Relaxed structures from a DFT study of Cl at the Σ11 (113)[1-10] symmetric tilt grain boundary in bcc Mo

They can include metastable forms and reference structures, such as a clean host or a free molecule. Learned potentials proposed many of the starting structures, and made any amorphous part.

A periodic cell (ClMo167), relaxed in r2SCAN with the first 24 atoms held:
168
Lattice="6.6838 7.3892 0 -6.6838 7.3892 0 0 0 27.1508" pbc="T T T"
Mo -1.114 4.393 0.204
Mo 3.342 4.393 0.204
Mo -5.57 7.175 0.159
Mo -1.114 7.175 0.159
Mo 3.342 7.175 0.159
Mo 1.114 11.782 0.204
Mo -1.114 1.754 0.411
Mo -3.342 9.143 0.411
Mo 1.114 9.143 0.411
Mo -3.342 6.43 1.465
Mo 1.114 6.43 1.465
Mo 5.57 6.43 1.465
Mo -3.342 3.718 1.669
Mo 1.114 3.717 1.669
Mo -1.114 11.107 1.669
Mo -5.57 8.432 25.178
Mo -1.114 8.432 25.178
Mo 3.342 8.432 25.178
Mo 1.114 3.627 25.896
Mo -1.114 11.016 25.896
Mo 3.342 11.016 25.896
Mo -3.342 6.364 26.037
Mo 1.114 6.364 26.037
Mo 5.57 6.364 26.037
Mo -5.569 8.523 2.288
Mo -1.113 8.526 2.285
Mo 3.342 8.526 2.283
Mo -1.113 5.727 2.753
Mo 3.341 5.727 2.753
Mo 1.114 13.118 2.753
Mo -1.114 3.087 3.091
Mo -3.342 10.476 3.091
Mo 1.114 10.476 3.092
Mo -3.34 7.806 3.659
Mo 1.116 7.808 3.655
Mo 5.57 7.806 3.658
Mo -3.342 5.066 4.149
Mo -1.112 12.454 4.15
Mo 1.115 5.063 4.156
Mo 1.116 2.427 4.566
Mo -1.11 9.815 4.574
Mo 3.344 9.816 4.573
Mo -5.567 7.11 5.079
Mo -1.113 7.112 5.075
Mo 3.346 7.115 5.072
Mo 1.117 11.821 5.548
Mo -1.11 4.43 5.557
Mo 3.341 4.427 5.556
Mo -1.106 1.764 6.004
Mo -3.345 9.151 6.004
Mo 1.116 9.151 6.007
Mo -3.333 6.455 6.489
Mo 1.117 6.468 6.479
Mo 5.569 6.456 6.488
Mo -3.338 3.77 6.967
Mo 1.117 3.777 6.986
Mo -1.112 11.159 6.971
Mo -5.565 8.482 7.438
Mo -1.107 8.478 7.444
Mo 3.346 8.479 7.44
Mo -1.104 5.783 7.944
Mo 3.337 5.782 7.929
Mo 1.121 13.169 7.942
Mo -1.118 3.108 8.39
Mo -3.332 10.493 8.398
Mo 1.12 10.51 8.382
Mo 5.557 7.824 8.848
Mo -3.314 7.818 8.858
Mo 1.112 7.821 8.866
Mo 1.103 5.104 9.327
Mo -3.337 5.109 9.364
Mo -1.107 12.497 9.358
Mo 1.111 2.464 9.799
Mo -1.095 9.865 9.804
Mo 3.345 9.889 9.8
Mo -5.57 7.123 10.246
Mo 3.313 7.134 10.22
Mo -1.065 7.108 10.261
Mo 3.385 4.379 10.813
Mo -1.094 4.452 10.876
Mo 1.119 11.835 10.909
Mo -1.11 1.805 11.17
Mo -3.335 9.174 11.191
Mo 1.123 9.223 11.181
Mo -3.325 6.388 11.589
Mo 5.594 6.396 11.592
Cl 2.096 6.018 12.155
Mo 1.056 3.724 12.273
Mo -3.338 3.819 12.338
Mo -1.099 11.199 12.33
Mo -1.135 8.475 12.432
Mo 3.392 8.553 12.448
Mo -5.573 8.454 12.47
Mo 1.087 7.617 13.626
Mo -3.347 7.617 13.734
Mo 5.584 7.664 13.719
Mo -1.116 3.037 13.785
Mo -3.318 10.356 13.816
Mo 1.095 10.36 13.797
Mo 1.091 13.034 14.043
Mo -1.19 5.66 14.134
Mo 3.422 5.629 14.263
Mo -1.089 8.325 15.019
Mo 3.315 8.332 15.029
Mo -5.57 8.34 15.055
Mo 1.105 3.664 15.244
Mo -1.1 11.025 15.266
Mo 3.327 11.039 15.255
Mo 1.098 6.266 15.815
Mo 5.571 6.253 15.843
Mo -3.347 6.253 15.86
Mo -1.12 1.66 16.332
Mo -3.344 9.048 16.341
Mo 1.113 9.031 16.329
Mo -1.116 4.298 16.679
Mo 3.337 4.302 16.682
Mo 1.113 11.687 16.675
Mo -5.573 6.978 17.246
Mo -1.117 6.976 17.24
Mo 3.339 6.98 17.244
Mo 1.116 2.33 17.731
Mo -1.114 9.707 17.723
Mo 3.338 9.708 17.726
Mo 1.11 4.973 18.145
Mo -3.346 4.968 18.154
Mo -1.116 12.356 18.157
Mo 1.111 7.668 18.65
Mo -3.347 7.669 18.656
Mo 5.568 7.671 18.653
Mo -1.117 2.973 19.132
Mo -3.345 10.36 19.139
Mo 1.114 10.359 19.132
Mo -1.119 5.639 19.581
Mo 3.34 5.639 19.579
Mo 1.113 13.027 19.583
Mo -5.574 8.337 20.071
Mo -1.115 8.336 20.071
Mo 3.338 8.337 20.07
Mo 1.111 3.638 20.552
Mo -1.115 11.026 20.551
Mo 3.339 11.025 20.551
Mo -3.344 6.322 21.027
Mo 1.112 6.321 21.027
Mo 5.566 6.323 21.028
Mo -1.116 1.636 21.512
Mo -3.342 9.024 21.511
Mo 1.113 9.024 21.512
Mo -1.116 4.304 21.972
Mo 3.34 4.304 21.974
Mo 1.111 11.691 21.971
Mo -5.571 6.98 22.429
Mo -1.115 6.98 22.428
Mo 3.341 6.979 22.428
Mo 1.113 2.312 22.939
Mo -1.115 9.701 22.942
Mo 3.341 9.701 22.94
Mo -3.343 4.937 23.385
Mo 1.112 4.937 23.385
Mo -1.116 12.326 23.385
Mo -3.343 7.694 23.832
Mo 1.113 7.693 23.831
Mo 5.569 7.694 23.832
Mo -1.115 2.975 24.472
Mo -3.344 10.363 24.47
Mo 1.113 10.363 24.471
Mo -1.114 5.621 24.768
Mo 3.342 5.621 24.768
Mo 1.114 13.01 24.767

A slab (ClMo168), relaxed in r2SCAN with the first 24 atoms held:
169
Lattice="6.6838 7.3892 0 -6.6838 7.3892 0 0 0 38.97" pbc="T T F"
Mo -5.569 8.437 18.043
Mo -1.113 8.437 18.043
Mo 3.343 8.437 18.043
Mo 1.115 3.625 18.766
Mo -1.113 11.015 18.766
Mo 3.343 11.015 18.766
Mo -3.341 6.361 18.899
Mo 1.115 6.361 18.899
Mo 5.571 6.361 18.899
Mo -1.113 4.411 20.211
Mo 3.343 4.411 20.211
Mo -5.569 7.198 20.186
Mo -1.113 7.197 20.186
Mo 3.343 7.198 20.186
Mo 1.115 11.8 20.211
Mo -1.113 1.77 20.384
Mo -3.341 9.159 20.384
Mo 1.115 9.159 20.384
Mo -3.341 6.44 21.475
Mo 1.115 6.44 21.475
Mo 5.571 6.44 21.475
Mo -3.341 3.725 21.682
Mo 1.115 3.724 21.682
Mo -1.113 11.114 21.682
Mo -3.342 7.729 6.513
Mo 1.114 7.729 6.513
Mo 5.569 7.729 6.513
Mo -1.115 2.902 6.933
Mo -3.343 10.291 6.933
Mo 1.113 10.291 6.933
Mo -1.114 5.601 7.366
Mo 3.342 5.601 7.366
Mo 1.114 12.99 7.366
Mo -5.569 8.327 7.699
Mo -1.113 8.327 7.699
Mo 3.342 8.327 7.699
Mo 1.115 3.621 8.157
Mo -1.113 11.011 8.157
Mo 3.343 11.011 8.157
Mo -3.341 6.351 8.604
Mo 1.115 6.351 8.604
Mo 5.571 6.351 8.604
Mo -1.112 1.692 9.157
Mo -3.34 9.081 9.157
Mo 1.116 9.081 9.157
Mo -1.112 4.373 9.605
Mo 3.344 4.373 9.605
Mo 1.116 11.762 9.605
Mo -5.568 7.044 10.103
Mo -1.112 7.044 10.103
Mo 3.344 7.044 10.103
Mo 1.116 2.325 10.552
Mo -1.112 9.714 10.552
Mo 3.344 9.714 10.552
Mo -3.341 5 11.035
Mo 1.115 5 11.035
Mo -1.113 12.389 11.035
Mo -3.341 7.68 11.515
Mo 1.115 7.68 11.515
Mo 5.571 7.68 11.515
Mo -1.113 2.985 12.008
Mo -3.341 10.374 12.008
Mo 1.115 10.374 12.008
Mo -1.113 5.664 12.465
Mo 3.343 5.664 12.465
Mo 1.115 13.053 12.465
Mo -5.568 8.36 12.944
Mo -1.112 8.36 12.944
Mo 3.343 8.36 12.944
Mo 1.115 3.65 13.401
Mo -1.113 11.039 13.401
Mo 3.343 11.039 13.401
Mo -3.34 6.343 13.88
Mo 1.115 6.343 13.88
Mo 5.571 6.343 13.88
Mo -1.113 1.651 14.369
Mo -3.341 9.041 14.369
Mo 1.115 9.04 14.368
Mo -1.113 4.322 14.841
Mo 3.343 4.322 14.841
Mo 1.115 11.711 14.842
Mo -5.569 6.999 15.294
Mo -1.113 6.999 15.294
Mo 3.343 6.999 15.294
Mo 1.115 2.323 15.811
Mo -1.113 9.713 15.811
Mo 3.344 9.713 15.811
Mo -3.341 4.943 16.244
Mo 1.115 4.943 16.244
Mo -1.114 12.332 16.244
Mo -3.341 7.696 16.695
Mo 1.115 7.697 16.695
Mo 5.57 7.697 16.695
Mo -1.114 2.978 17.334
Mo -3.342 10.368 17.334
Mo 1.114 10.368 17.333
Mo -1.113 5.626 17.643
Mo 3.343 5.626 17.643
Mo 1.115 13.016 17.644
Mo -5.568 8.527 22.309
Mo -1.112 8.526 22.312
Mo 3.343 8.526 22.313
Mo -1.113 5.727 22.775
Mo 3.342 5.727 22.775
Mo 1.114 13.118 22.776
Mo -1.113 3.086 23.09
Mo -3.342 10.475 23.09
Mo 1.115 10.476 23.091
Mo -3.341 7.811 23.676
Mo 1.115 7.81 23.678
Mo 5.57 7.811 23.676
Mo -3.339 5.065 24.157
Mo 1.115 5.068 24.157
Mo -1.115 12.455 24.157
Mo 1.115 2.425 24.596
Mo -1.112 9.814 24.593
Mo 3.343 9.814 24.593
Mo -5.568 7.105 25.093
Mo -1.112 7.11 25.101
Mo 3.342 7.11 25.101
Mo -1.114 4.419 25.575
Mo 3.342 4.419 25.575
Mo 1.114 11.806 25.571
Mo -1.112 1.755 26.011
Mo -3.341 9.144 26.011
Mo 1.115 9.145 26.011
Mo -3.34 6.448 26.493
Mo 1.115 6.446 26.499
Mo 5.571 6.448 26.493
Mo -3.339 3.765 26.972
Mo 1.115 3.769 26.966
Mo -1.114 11.154 26.972
Mo -5.569 8.464 27.464
Mo -1.113 8.457 27.459
Mo 3.344 8.457 27.459
Mo 1.115 13.168 27.946
Mo -1.103 5.778 27.951
Mo 3.333 5.778 27.951
Mo -1.109 3.101 28.42
Mo -3.345 10.49 28.419
Mo 1.115 10.492 28.411
Mo -3.335 7.821 28.866
Mo 1.116 7.829 28.872
Mo 5.567 7.821 28.866
Mo 1.115 5.133 29.39
Mo -3.336 5.155 29.36
Mo -1.118 12.545 29.36
Mo 1.115 2.426 29.775
Mo -1.111 9.859 29.813
Mo 3.341 9.859 29.813
Mo -5.57 7.118 30.356
Mo -1.101 7.129 30.375
Mo 3.329 7.129 30.376
Mo -1.103 4.382 30.803
Mo 3.331 4.382 30.803
Mo 1.114 11.799 30.808
Mo -1.1 1.724 31.261
Mo -3.355 9.113 31.261
Mo 1.115 9.113 31.278
Mo -3.341 6.381 31.598
Mo 5.571 6.381 31.598
Mo 1.116 6.441 31.65
Mo -1.12 11.075 32.023
Mo 3.347 11.076 32.023
Mo 1.113 3.664 32.149
Mo -1.13 8.535 32.467
Mo 3.357 8.536 32.467
Mo -5.571 8.56 32.465
Cl 1.11 5.369 33.907

A slab (ClMo167), relaxed in r2SCAN with the first 24 atoms held:
168
Lattice="6.6838 7.3892 0 -6.6838 7.3892 0 0 0 38.97" pbc="T T F"
Mo -5.569 8.437 18.043
Mo -1.113 8.437 18.043
Mo 3.343 8.437 18.043
Mo 1.115 3.625 18.766
Mo -1.113 11.015 18.766
Mo 3.343 11.015 18.766
Mo -3.341 6.361 18.899
Mo 1.115 6.361 18.899
Mo 5.571 6.361 18.899
Mo -1.113 4.411 20.211
Mo 3.343 4.411 20.211
Mo -5.569 7.198 20.186
Mo -1.113 7.197 20.186
Mo 3.343 7.198 20.186
Mo 1.115 11.8 20.211
Mo -1.113 1.77 20.384
Mo -3.341 9.159 20.384
Mo 1.115 9.159 20.384
Mo -3.341 6.44 21.475
Mo 1.115 6.44 21.475
Mo 5.571 6.44 21.475
Mo -3.341 3.725 21.682
Mo 1.115 3.724 21.682
Mo -1.113 11.114 21.682
Mo -3.342 7.728 6.513
Mo 1.114 7.728 6.513
Mo 5.569 7.728 6.513
Mo -1.115 2.901 6.933
Mo -3.343 10.291 6.933
Mo 1.113 10.291 6.933
Mo -1.114 5.6 7.366
Mo 3.342 5.6 7.366
Mo 1.114 12.989 7.366
Mo -5.569 8.327 7.699
Mo -1.113 8.327 7.699
Mo 3.342 8.327 7.699
Mo 1.115 3.621 8.157
Mo -1.113 11.01 8.156
Mo 3.343 11.01 8.157
Mo -3.341 6.35 8.604
Mo 1.115 6.35 8.604
Mo 5.571 6.35 8.604
Mo -1.112 1.691 9.157
Mo -3.34 9.081 9.157
Mo 1.116 9.081 9.157
Mo -1.112 4.372 9.605
Mo 3.344 4.372 9.605
Mo 1.116 11.761 9.605
Mo -5.568 7.043 10.102
Mo -1.112 7.043 10.102
Mo 3.344 7.043 10.102
Mo 1.116 2.324 10.552
Mo -1.112 9.714 10.552
Mo 3.344 9.714 10.552
Mo -3.341 4.999 11.035
Mo 1.115 4.999 11.035
Mo -1.113 12.388 11.035
Mo -3.341 7.679 11.515
Mo 1.115 7.679 11.515
Mo 5.571 7.679 11.515
Mo -1.113 2.984 12.008
Mo -3.341 10.374 12.008
Mo 1.115 10.374 12.008
Mo -1.113 5.663 12.464
Mo 3.343 5.663 12.464
Mo 1.115 13.053 12.464
Mo -5.568 8.36 12.944
Mo -1.112 8.36 12.944
Mo 3.344 8.36 12.944
Mo 1.115 3.65 13.4
Mo -1.113 11.039 13.4
Mo 3.343 11.039 13.4
Mo -3.341 6.343 13.88
Mo 1.115 6.343 13.88
Mo 5.572 6.343 13.88
Mo -1.113 1.651 14.368
Mo -3.34 9.04 14.368
Mo 1.115 9.04 14.368
Mo -1.113 4.322 14.841
Mo 3.343 4.322 14.841
Mo 1.115 11.711 14.841
Mo -5.569 6.999 15.293
Mo -1.113 6.999 15.293
Mo 3.343 6.999 15.293
Mo 1.116 2.323 15.811
Mo -1.112 9.712 15.811
Mo 3.344 9.712 15.811
Mo -3.341 4.942 16.244
Mo 1.114 4.942 16.243
Mo -1.114 12.332 16.243
Mo -3.341 7.696 16.695
Mo 1.115 7.696 16.695
Mo 5.571 7.697 16.695
Mo -1.114 2.978 17.334
Mo -3.342 10.368 17.334
Mo 1.114 10.367 17.334
Mo -1.113 5.626 17.642
Mo 3.343 5.626 17.642
Mo 1.115 13.016 17.641
Mo -5.568 8.525 22.317
Mo -1.114 8.529 22.311
Mo 3.346 8.528 22.312
Mo -1.113 5.727 22.77
Mo 3.343 5.727 22.771
Mo 1.115 13.119 22.766
Mo -1.111 3.087 23.095
Mo -3.342 10.476 23.096
Mo 1.115 10.478 23.098
Mo -3.34 7.812 23.674
Mo 1.115 7.813 23.671
Mo 5.573 7.81 23.674
Mo -3.341 5.068 24.163
Mo 1.116 5.065 24.161
Mo -1.114 12.456 24.164
Mo 1.117 2.423 24.598
Mo -1.115 9.815 24.592
Mo 3.347 9.814 24.59
Mo -5.568 7.106 25.107
Mo -1.113 7.113 25.095
Mo 3.345 7.111 25.095
Mo -1.11 4.422 25.57
Mo 3.342 4.42 25.574
Mo 1.115 11.809 25.556
Mo -1.113 1.756 26.016
Mo -3.337 9.145 26.021
Mo 1.116 9.142 26.011
Mo -3.346 6.454 26.49
Mo 1.116 6.454 26.483
Mo 5.58 6.451 26.497
Mo -3.347 3.767 26.977
Mo 1.117 3.759 26.982
Mo -1.105 11.15 26.982
Mo -5.563 8.465 27.471
Mo -1.121 8.459 27.457
Mo 3.351 8.457 27.454
Mo -1.113 5.783 27.936
Mo 3.345 5.777 27.937
Mo 1.118 13.174 27.968
Mo -1.096 3.105 28.402
Mo -3.35 10.487 28.423
Mo 1.117 10.495 28.397
Mo -3.341 7.827 28.899
Mo 1.12 7.831 28.867
Mo 5.572 7.828 28.872
Mo -3.331 5.132 29.337
Mo 1.117 5.151 29.324
Mo -1.119 12.536 29.369
Mo -1.124 9.846 29.832
Mo 3.361 9.855 29.809
Mo 1.111 2.435 29.896
Mo -5.561 7.099 30.346
Mo -1.102 7.121 30.342
Mo 3.334 7.113 30.354
Mo -1.108 4.427 30.796
Mo 3.333 4.413 30.807
Mo 1.12 11.778 30.81
Mo -1.167 1.689 31.194
Mo -3.332 9.119 31.234
Mo 1.169 9.132 31.259
Mo -3.378 6.378 31.64
Mo 1.1 6.37 31.607
Mo 5.583 6.403 31.575
Mo -3.332 3.716 32.025
Mo 1.084 3.849 32.01
Mo -1.077 11.049 32.041
Mo 3.352 8.514 32.449
Mo -1.098 8.54 32.454
Cl -3.326 8.024 33.615

A slab (ClMo168), relaxed in r2SCAN with the first 24 atoms held:
169
Lattice="6.6838 7.3892 0 -6.6838 7.3892 0 0 0 38.97" pbc="T T F"
Mo -5.569 8.437 18.043
Mo -1.113 8.437 18.043
Mo 3.343 8.437 18.043
Mo 1.115 3.625 18.766
Mo -1.113 11.015 18.766
Mo 3.343 11.015 18.766
Mo -3.341 6.361 18.899
Mo 1.115 6.361 18.899
Mo 5.571 6.361 18.899
Mo -1.113 4.411 20.211
Mo 3.343 4.411 20.211
Mo -5.569 7.198 20.186
Mo -1.113 7.197 20.186
Mo 3.343 7.198 20.186
Mo 1.115 11.8 20.211
Mo -1.113 1.77 20.384
Mo -3.341 9.159 20.384
Mo 1.115 9.159 20.384
Mo -3.341 6.44 21.475
Mo 1.115 6.44 21.475
Mo 5.571 6.44 21.475
Mo -3.341 3.725 21.682
Mo 1.115 3.724 21.682
Mo -1.113 11.114 21.682
Mo -3.338 7.731 6.512
Mo 1.118 7.731 6.513
Mo 5.574 7.731 6.513
Mo -1.11 2.904 6.932
Mo -3.338 10.294 6.932
Mo 1.118 10.294 6.932
Mo -1.11 5.603 7.366
Mo 3.346 5.603 7.366
Mo 1.118 12.992 7.366
Mo -5.565 8.329 7.699
Mo -1.109 8.329 7.699
Mo 3.347 8.329 7.699
Mo 1.119 3.623 8.156
Mo -1.109 11.013 8.156
Mo 3.347 11.013 8.156
Mo -3.337 6.353 8.604
Mo 1.119 6.353 8.604
Mo 5.575 6.353 8.604
Mo -1.108 1.694 9.157
Mo -3.336 9.083 9.157
Mo 1.12 9.083 9.157
Mo -1.108 4.375 9.605
Mo 3.348 4.375 9.605
Mo 1.12 11.764 9.605
Mo -5.564 7.046 10.102
Mo -1.108 7.046 10.102
Mo 3.347 7.046 10.102
Mo 1.119 2.327 10.552
Mo -1.109 9.716 10.552
Mo 3.347 9.716 10.552
Mo -3.337 5.001 11.034
Mo 1.119 5.001 11.034
Mo -1.109 12.391 11.034
Mo -3.338 7.682 11.515
Mo 1.118 7.682 11.515
Mo 5.574 7.682 11.515
Mo -1.11 2.987 12.008
Mo -3.338 10.376 12.008
Mo 1.118 10.376 12.008
Mo -1.11 5.665 12.464
Mo 3.346 5.665 12.464
Mo 1.118 13.055 12.464
Mo -5.566 8.361 12.944
Mo -1.11 8.361 12.944
Mo 3.346 8.361 12.944
Mo 1.118 3.651 13.4
Mo -1.11 11.041 13.4
Mo 3.345 11.041 13.4
Mo -3.338 6.345 13.88
Mo 1.118 6.345 13.88
Mo 5.574 6.345 13.88
Mo -1.11 1.652 14.368
Mo -3.338 9.042 14.368
Mo 1.117 9.042 14.368
Mo -1.111 4.323 14.841
Mo 3.345 4.323 14.841
Mo 1.117 11.712 14.841
Mo -5.567 7 15.293
Mo -1.111 7 15.293
Mo 3.345 7 15.293
Mo 1.117 2.324 15.811
Mo -1.111 9.713 15.811
Mo 3.345 9.713 15.811
Mo -3.34 4.944 16.243
Mo 1.116 4.944 16.243
Mo -1.112 12.333 16.243
Mo -3.34 7.697 16.695
Mo 1.116 7.697 16.695
Mo 5.571 7.697 16.695
Mo -1.113 2.979 17.333
Mo -3.341 10.368 17.333
Mo 1.115 10.368 17.334
Mo -1.112 5.627 17.643
Mo 3.343 5.627 17.643
Mo 1.116 13.016 17.643
Mo -5.568 8.529 22.312
Mo -1.112 8.529 22.312
Mo 3.344 8.529 22.312
Mo -1.113 5.728 22.774
Mo 3.342 5.728 22.774
Mo 1.115 13.118 22.774
Mo -1.112 3.089 23.095
Mo -3.341 10.478 23.094
Mo 1.115 10.48 23.097
Mo -3.341 7.813 23.675
Mo 1.115 7.814 23.675
Mo 5.572 7.813 23.675
Mo -3.339 5.07 24.159
Mo 1.115 5.071 24.16
Mo -1.114 12.459 24.159
Mo 1.116 2.429 24.594
Mo -1.113 9.816 24.593
Mo 3.345 9.816 24.593
Mo -5.568 7.111 25.099
Mo -1.111 7.114 25.1
Mo 3.343 7.114 25.1
Mo -1.112 4.421 25.576
Mo 3.342 4.421 25.576
Mo 1.115 11.806 25.571
Mo -1.111 1.759 26.015
Mo -3.341 9.148 26.015
Mo 1.116 9.147 26.014
Mo -3.34 6.449 26.49
Mo 5.572 6.449 26.49
Mo 1.116 6.452 26.491
Mo -3.339 3.765 26.974
Mo 1.116 3.769 26.975
Mo -1.113 11.155 26.973
Mo -5.568 8.466 27.462
Mo -1.115 8.46 27.462
Mo 3.347 8.46 27.462
Mo -1.112 5.782 27.945
Mo 3.344 5.781 27.945
Mo 1.116 13.177 27.953
Mo -1.106 3.108 28.42
Mo -3.346 10.497 28.42
Mo 1.116 10.491 28.414
Mo -3.345 7.831 28.873
Mo 1.117 7.83 28.867
Mo 5.578 7.831 28.873
Mo -3.335 5.153 29.364
Mo 1.116 5.154 29.363
Mo -1.117 12.542 29.365
Mo 1.116 2.476 29.829
Mo -1.119 9.863 29.815
Mo 3.35 9.863 29.814
Mo -5.569 7.086 30.327
Mo -1.124 7.138 30.364
Mo 3.353 7.137 30.364
Mo -1.097 4.407 30.822
Mo 3.328 4.407 30.821
Mo 1.115 11.771 30.813
Mo -1.083 1.716 31.263
Mo -3.371 9.106 31.263
Mo 1.115 9.107 31.275
Mo -3.389 6.394 31.592
Mo 1.115 6.401 31.607
Mo 5.62 6.393 31.592
Mo -1.109 11.067 32.032
Mo 3.338 11.067 32.031
Mo 1.114 3.779 32.106
Mo -1.115 8.505 32.453
Mo 3.343 8.504 32.453
Mo -5.569 8.57 32.515
Cl 1.108 2.764 34.389

A slab (ClMo168), relaxed in r2SCAN with the first 24 atoms held:
169
Lattice="6.6838 7.3892 0 -6.6838 7.3892 0 0 0 38.97" pbc="T T F"
Mo -5.569 8.437 18.043
Mo -1.113 8.437 18.043
Mo 3.343 8.437 18.043
Mo 1.115 3.625 18.766
Mo -1.113 11.015 18.766
Mo 3.343 11.015 18.766
Mo -3.341 6.361 18.899
Mo 1.115 6.361 18.899
Mo 5.571 6.361 18.899
Mo -1.113 4.411 20.211
Mo 3.343 4.411 20.211
Mo -5.569 7.198 20.186
Mo -1.113 7.197 20.186
Mo 3.343 7.198 20.186
Mo 1.115 11.8 20.211
Mo -1.113 1.77 20.384
Mo -3.341 9.159 20.384
Mo 1.115 9.159 20.384
Mo -3.341 6.44 21.475
Mo 1.115 6.44 21.475
Mo 5.571 6.44 21.475
Mo -3.341 3.725 21.682
Mo 1.115 3.724 21.682
Mo -1.113 11.114 21.682
Cl 2.233 6.037 4.96
Mo 1.208 7.647 6.489
Mo -3.346 7.737 6.504
Mo 5.576 7.751 6.506
Mo -3.349 10.278 6.931
Mo 1.11 10.289 6.934
Mo -1.111 2.92 6.952
Mo 3.328 5.623 7.285
Mo -1.112 5.618 7.371
Mo 1.107 12.989 7.369
Mo -5.585 8.32 7.693
Mo -1.113 8.326 7.691
Mo 3.349 8.348 7.733
Mo -1.122 11.014 8.149
Mo 1.116 3.618 8.181
Mo 3.341 11.026 8.166
Mo 1.12 6.347 8.626
Mo 5.561 6.348 8.589
Mo -3.337 6.355 8.598
Mo 1.104 9.085 9.148
Mo -1.109 1.695 9.166
Mo -3.341 9.077 9.157
Mo -1.113 4.378 9.615
Mo 3.343 4.373 9.607
Mo 1.111 11.762 9.603
Mo -5.566 7.045 10.103
Mo 3.347 7.035 10.095
Mo -1.115 7.05 10.102
Mo 1.115 2.327 10.549
Mo -1.116 9.715 10.544
Mo 3.34 9.714 10.554
Mo -3.342 4.999 11.035
Mo 1.116 4.999 11.044
Mo -1.118 12.388 11.028
Mo -3.343 7.682 11.513
Mo 1.113 7.681 11.516
Mo 5.571 7.679 11.514
Mo -1.116 2.986 12.011
Mo -3.339 10.374 12.002
Mo 1.113 10.375 12.005
Mo -1.115 5.665 12.467
Mo 3.343 5.664 12.466
Mo 1.112 13.052 12.463
Mo -5.57 8.36 12.946
Mo -1.113 8.361 12.944
Mo 3.343 8.359 12.943
Mo 1.115 3.651 13.4
Mo -1.115 11.039 13.398
Mo 3.342 11.041 13.403
Mo -3.342 6.344 13.879
Mo 1.116 6.345 13.882
Mo 5.57 6.343 13.879
Mo -1.113 1.652 14.368
Mo -3.342 9.041 14.369
Mo 1.114 9.041 14.368
Mo -1.113 4.323 14.842
Mo 3.343 4.321 14.839
Mo 1.114 11.712 14.841
Mo -5.57 6.999 15.293
Mo -1.113 7 15.294
Mo 3.343 7.001 15.294
Mo 1.115 2.324 15.812
Mo -1.113 9.713 15.811
Mo 3.343 9.713 15.811
Mo -3.343 4.944 16.243
Mo 1.114 4.944 16.243
Mo -1.114 12.333 16.242
Mo -3.342 7.697 16.694
Mo 1.114 7.698 16.695
Mo 5.57 7.697 16.695
Mo -1.115 2.979 17.334
Mo -3.342 10.368 17.336
Mo 1.114 10.368 17.333
Mo -1.113 5.627 17.643
Mo 3.343 5.626 17.642
Mo 1.115 13.016 17.643
Mo -5.568 8.526 22.312
Mo -1.112 8.527 22.312
Mo 3.343 8.527 22.312
Mo -1.114 5.727 22.774
Mo 3.342 5.727 22.774
Mo 1.114 13.116 22.774
Mo -1.113 3.087 23.093
Mo -3.341 10.476 23.093
Mo 1.115 10.476 23.093
Mo -3.341 7.811 23.676
Mo 1.115 7.811 23.676
Mo 5.571 7.811 23.676
Mo -3.341 5.068 24.159
Mo 1.115 5.068 24.159
Mo -1.113 12.458 24.159
Mo 1.116 2.426 24.593
Mo -1.112 9.816 24.593
Mo 3.344 9.815 24.593
Mo -5.568 7.112 25.1
Mo -1.113 7.112 25.1
Mo 3.343 7.112 25.1
Mo -1.114 4.419 25.574
Mo 3.342 4.419 25.574
Mo 1.114 11.809 25.574
Mo -1.112 1.757 26.015
Mo -3.34 9.146 26.015
Mo 1.116 9.146 26.015
Mo -3.341 6.449 26.492
Mo 1.115 6.449 26.492
Mo 5.571 6.449 26.492
Mo -3.341 3.765 26.972
Mo 1.115 3.765 26.972
Mo -1.113 11.154 26.972
Mo -5.569 8.458 27.46
Mo -1.113 8.458 27.459
Mo 3.343 8.458 27.459
Mo -1.112 5.779 27.945
Mo 3.343 5.779 27.945
Mo 1.115 13.168 27.945
Mo -1.112 3.104 28.414
Mo -3.34 10.493 28.414
Mo 1.115 10.493 28.414
Mo -3.34 7.827 28.868
Mo 1.116 7.827 28.868
Mo 5.572 7.827 28.868
Mo -3.34 5.154 29.364
Mo 1.115 5.154 29.364
Mo -1.112 12.544 29.364
Mo 1.115 2.472 29.816
Mo -1.113 9.862 29.816
Mo 3.343 9.862 29.816
Mo -5.57 7.13 30.364
Mo -1.114 7.13 30.364
Mo 3.342 7.13 30.364
Mo -1.114 4.403 30.817
Mo 3.342 4.403 30.817
Mo 1.114 11.792 30.817
Mo -1.113 1.717 31.27
Mo -3.341 9.107 31.27
Mo 1.115 9.107 31.27
Mo -3.341 6.387 31.605
Mo 1.115 6.387 31.605
Mo 5.571 6.387 31.605
Mo 1.114 3.685 32.036
Mo -1.114 11.075 32.036
Mo 3.342 11.075 32.036
Mo -5.57 8.511 32.459
Mo -1.114 8.511 32.459
Mo 3.341 8.511 32.459
